Relaxed point defects in ScTi5N4 (P-1)

Each is one defect in a periodic cell, named by the atoms that it adds and removes. Nearby atoms may have rearranged, and its site needn't be the most stable one. Unless it was free, the lattice is the bulk crystal's, which may come from another functional.

Cu in place of one Sc atom (CuN40Sc9Ti50), relaxed in PBEsol:
100
Lattice="0.2276 5.1074 9.2639 9.7569 -0.8513 4.6313 -1.8409 13.6176 0.0008" pbc="T T T"
N 2.561 1.73 1.511
N 0.199 5.09 1.523
N 0.465 10.208 1.497
Ti 1.376 3.381 1.696
Ti -0.706 11.926 1.686
Ti 1.624 8.512 1.754
Ti 3.809 2.568 2.896
Ti 1.481 5.943 2.912
Ti 4.033 7.664 2.916
Ti -0.791 9.377 2.888
Ti 1.703 11.07 2.884
Ti 4.227 12.762 2.912
Ti -0.555 14.478 2.856
N 0.568 12.778 3.039
N 4.958 0.875 3.093
N 0.125 2.549 3.104
N 2.606 4.23 3.099
N 5.164 5.957 3.079
N 0.374 7.683 3.12
N 2.866 9.366 3.143
Ti 6.215 1.724 4.631
Ti 1.358 3.393 4.626
Ti 8.673 3.443 4.634
Sc 3.881 5.102 4.647
Sc 6.451 6.804 4.635
Ti 4.106 10.21 4.634
Sc -0.707 11.917 4.621
Sc 6.644 11.912 4.633
Sc 1.845 13.633 4.614
Ti 1.629 8.516 4.651
N 7.461 2.563 6.125
N 2.864 9.356 6.147
N 3.123 14.494 6.147
N 2.607 4.244 6.188
N 5.154 5.96 6.206
N 0.381 7.675 6.194
N 7.721 7.682 6.162
N 5.366 11.044 6.155
N 0.571 12.773 6.177
N 7.912 12.767 6.2
Ti 8.641 0.851 6.337
Ti 4.255 12.775 6.343
Ti 3.776 2.555 6.379
Ti 6.29 4.26 6.371
Ti 1.511 5.971 6.406
Ti 8.849 5.971 6.366
Ti 4.038 7.668 6.37
Ti 6.529 9.354 6.373
Ti 1.704 11.055 6.357
Ti -0.561 14.481 6.375
Ti 8.716 3.398 7.519
Ti 4.117 10.215 7.529
Ti -0.702 11.916 7.534
Ti 6.633 11.903 7.546
Ti 1.851 13.62 7.529
Ti 4.379 15.324 7.508
Ti 3.874 5.116 7.598
Ti 6.441 6.814 7.554
Ti 1.627 8.501 7.575
Ti -0.477 17.035 7.554
N 5.024 3.38 7.748
N 0.226 5.099 7.693
N 7.581 5.105 7.719
N 0.426 10.2 7.744
N 7.78 10.201 7.727
N 2.981 11.917 7.705
N 5.545 13.645 7.725
N 2.785 6.839 7.759
N 5.281 8.516 7.765
N 0.691 15.318 7.768
Sc 6.309 4.239 9.27
Cu 1.447 5.891 9.266
Sc 8.864 5.963 9.279
Ti 4.041 7.676 9.266
Ti 6.527 9.356 9.264
Sc 1.695 11.078 9.267
Sc 4.254 12.79 9.261
Ti -0.546 14.467 9.263
Ti 6.795 14.477 9.253
Ti 1.96 16.118 9.262
N 7.586 5.113 10.835
N 5.283 8.514 10.764
N 7.779 10.192 10.783
N 2.982 11.921 10.823
N 5.539 13.641 10.788
N 8.039 15.326 10.767
N 3.183 16.997 10.785
Ti 3.901 5.132 10.934
Ti 8.699 3.392 10.984
Ti 6.448 6.813 11.008
Ti 8.948 8.502 11.014
Ti 4.114 10.213 10.986
Ti 6.666 11.927 10.982
Ti 4.353 15.313 11.011
Ti 8.868 5.958 12.21
Ti 6.524 9.365 12.151
Ti 6.783 14.476 12.154
N 7.69 7.67 12.401
N 7.947 12.791 12.372
N 5.593 16.153 12.376

Cu in place of one Ti atom (CuN40Sc10Ti49), relaxed in PBEsol:
100
Lattice="0.2276 5.1074 9.2639 9.7569 -0.8513 4.6313 -1.8409 13.6176 0.0008" pbc="T T T"
N 2.557 1.724 1.518
N 0.197 5.087 1.523
N 0.461 10.212 1.493
Ti 1.368 3.401 1.734
Ti 1.621 8.516 1.729
Ti -0.699 11.907 1.729
Ti 3.81 2.561 2.877
Ti 1.478 5.955 2.904
Ti 4.034 7.668 2.895
Ti -0.791 9.366 2.887
Ti 1.709 11.065 2.883
Ti 4.259 12.777 2.888
Ti -0.555 14.474 2.907
N 4.983 0.876 3.107
N 0.118 2.56 3.127
N 2.611 4.234 3.098
N 5.159 5.965 3.065
N 0.377 7.686 3.115
N 2.883 9.378 3.114
N 0.579 12.766 3.076
Ti 6.212 1.744 4.636
Ti 1.354 3.402 4.63
Ti 8.682 3.403 4.635
Sc 3.877 5.108 4.625
Sc 6.443 6.82 4.626
Ti 1.667 8.543 4.593
Ti 4.127 10.202 4.628
Sc -0.701 11.895 4.632
Sc 6.66 11.891 4.637
Sc 1.852 13.632 4.627
N 7.46 2.558 6.135
N 2.6 4.241 6.149
N 0.459 7.738 6.082
N 2.88 9.369 6.119
N 5.16 5.964 6.181
N 7.721 7.68 6.154
N 5.368 11.041 6.153
N 0.571 12.765 6.181
N 7.922 12.766 6.193
N 3.125 14.492 6.152
Ti 6.291 4.264 6.349
Ti 4.257 12.777 6.348
Ti 8.632 0.854 6.371
Ti 3.774 2.547 6.363
Ti 1.463 5.974 6.362
Ti 8.846 5.968 6.359
Ti 4.03 7.662 6.371
Ti 6.535 9.352 6.377
Ti 1.702 11.06 6.353
Ti -0.562 14.465 6.361
Ti 8.708 3.41 7.522
Ti 3.878 5.104 7.532
Ti 6.441 6.81 7.542
Ti 1.603 8.51 7.486
Ti 4.118 10.211 7.516
Ti -0.708 11.897 7.533
Ti 6.648 11.907 7.541
Ti 1.849 13.618 7.534
Ti 4.369 15.329 7.514
Ti -0.465 17.002 7.52
N 5.012 3.385 7.724
N 0.243 5.089 7.688
N 7.577 5.109 7.719
N 2.761 6.836 7.732
N 0.42 10.174 7.736
N 7.776 10.189 7.741
N 2.983 11.908 7.703
N 5.536 13.643 7.731
N 5.275 8.511 7.764
N 0.688 15.314 7.757
Sc 6.271 4.239 9.236
Sc 1.505 5.956 9.261
Sc 8.86 5.968 9.313
Ti 4.048 7.652 9.261
Ti 6.527 9.341 9.267
Sc 1.689 11.066 9.259
Sc 4.259 12.78 9.255
Ti -0.556 14.479 9.26
Ti 6.791 14.492 9.259
Ti 1.921 16.166 9.257
N 7.52 5.069 10.786
N 5.288 8.503 10.756
N 7.779 10.177 10.783
N 2.981 11.919 10.809
N 5.542 13.645 10.777
N 8.033 15.33 10.756
N 3.183 17.001 10.782
Ti 8.717 3.441 10.996
Ti 3.92 5.118 10.984
Ti 6.485 6.8 11.028
Ti 8.933 8.456 11.031
Ti 4.113 10.212 10.972
Ti 6.67 11.928 10.971
Ti 4.358 15.322 10.999
Ti 6.509 9.385 12.147
Ti 6.788 14.485 12.14
N 7.673 7.685 12.407
N 7.947 12.79 12.363
N 5.603 16.169 12.364
Cu 8.794 5.942 12.826

Cu in place of one N atom (CuN39Sc10Ti50), relaxed in PBEsol:
100
Lattice="0.2276 5.1074 9.2639 9.7569 -0.8513 4.6313 -1.8409 13.6176 0.0008" pbc="T T T"
N 2.521 1.711 1.52
N 0.193 5.093 1.531
N 0.462 10.23 1.485
Ti 1.366 3.402 1.737
Ti 1.609 8.533 1.743
Ti -0.692 11.927 1.686
Ti 1.451 5.963 2.933
Ti 4.028 7.689 2.933
Ti -0.787 9.381 2.875
Ti 1.709 11.074 2.881
Ti 4.23 12.725 2.928
Ti -0.567 14.476 2.915
N 4.96 0.86 3.131
Ti 3.661 2.478 3.06
N 0.097 2.553 3.134
N 2.589 4.238 3.125
N 5.171 5.965 3.093
N 0.357 7.699 3.107
N 2.858 9.377 3.139
N 0.575 12.768 3.062
Ti 1.326 3.407 4.634
Ti 8.736 3.372 4.644
Sc 3.884 5.104 4.638
Sc 6.436 6.852 4.64
Ti 1.606 8.542 4.629
Ti 4.099 10.216 4.633
Sc -0.672 11.921 4.631
Sc 6.633 11.904 4.632
Sc 1.869 13.577 4.64
Ti 6.231 1.685 4.65
N 7.463 2.555 6.14
N 0.365 7.676 6.144
N 2.865 9.368 6.13
N 2.601 4.219 6.151
N 5.167 5.963 6.197
N 7.718 7.685 6.162
N 5.356 11.044 6.16
N 0.578 12.767 6.199
N 7.914 12.776 6.181
N 3.123 14.483 6.168
Ti 1.489 5.947 6.311
Ti 4.025 7.663 6.332
Ti 6.529 9.361 6.342
Ti 8.617 0.859 6.365
Ti 3.777 2.539 6.365
Ti 6.302 4.257 6.351
Ti 8.837 5.972 6.353
Ti 1.711 11.061 6.361
Ti 4.253 12.773 6.358
Ti -0.559 14.465 6.372
Ti 8.706 3.405 7.53
Ti 3.882 5.085 7.532
Ti 1.598 8.517 7.504
Ti 4.124 10.196 7.549
Ti 6.647 11.925 7.531
Ti 4.371 15.327 7.526
Ti -0.475 17.006 7.523
Ti 6.419 6.833 7.574
Ti -0.697 11.91 7.558
Ti 1.851 13.621 7.552
N 5.021 3.383 7.73
N 0.229 5.082 7.699
N 7.567 5.111 7.711
N 2.722 6.792 7.674
N 5.273 8.518 7.747
N 0.438 10.191 7.742
N 7.832 10.241 7.68
N 2.985 11.91 7.718
N 5.533 13.64 7.743
N 0.689 15.316 7.762
Ti 3.843 7.576 9.119
Ti 6.697 9.475 9.124
Sc 6.304 4.226 9.263
Sc 1.476 5.953 9.253
Sc 8.854 5.958 9.26
Sc 1.695 11.067 9.272
Sc 4.254 12.79 9.268
Ti -0.551 14.483 9.257
Ti 6.78 14.476 9.265
Ti 1.931 16.163 9.256
Cu 5.288 8.493 10.601
N 7.61 5.047 10.829
N 7.806 10.213 10.789
N 2.945 11.973 10.836
N 5.537 13.64 10.791
N 8.032 15.297 10.764
N 3.18 16.999 10.781
Ti 8.716 3.373 10.987
Ti 3.925 5.14 10.975
Ti 8.924 8.506 11
Ti 6.663 11.911 10.983
Ti 4.346 15.31 11.001
Ti 6.538 6.682 11.097
Ti 4.023 10.331 11.058
Ti 8.878 5.947 12.187
Ti 6.78 14.466 12.159
Ti 6.66 9.444 12.324
N 7.711 7.657 12.427
N 7.957 12.795 12.374
N 5.594 16.133 12.377
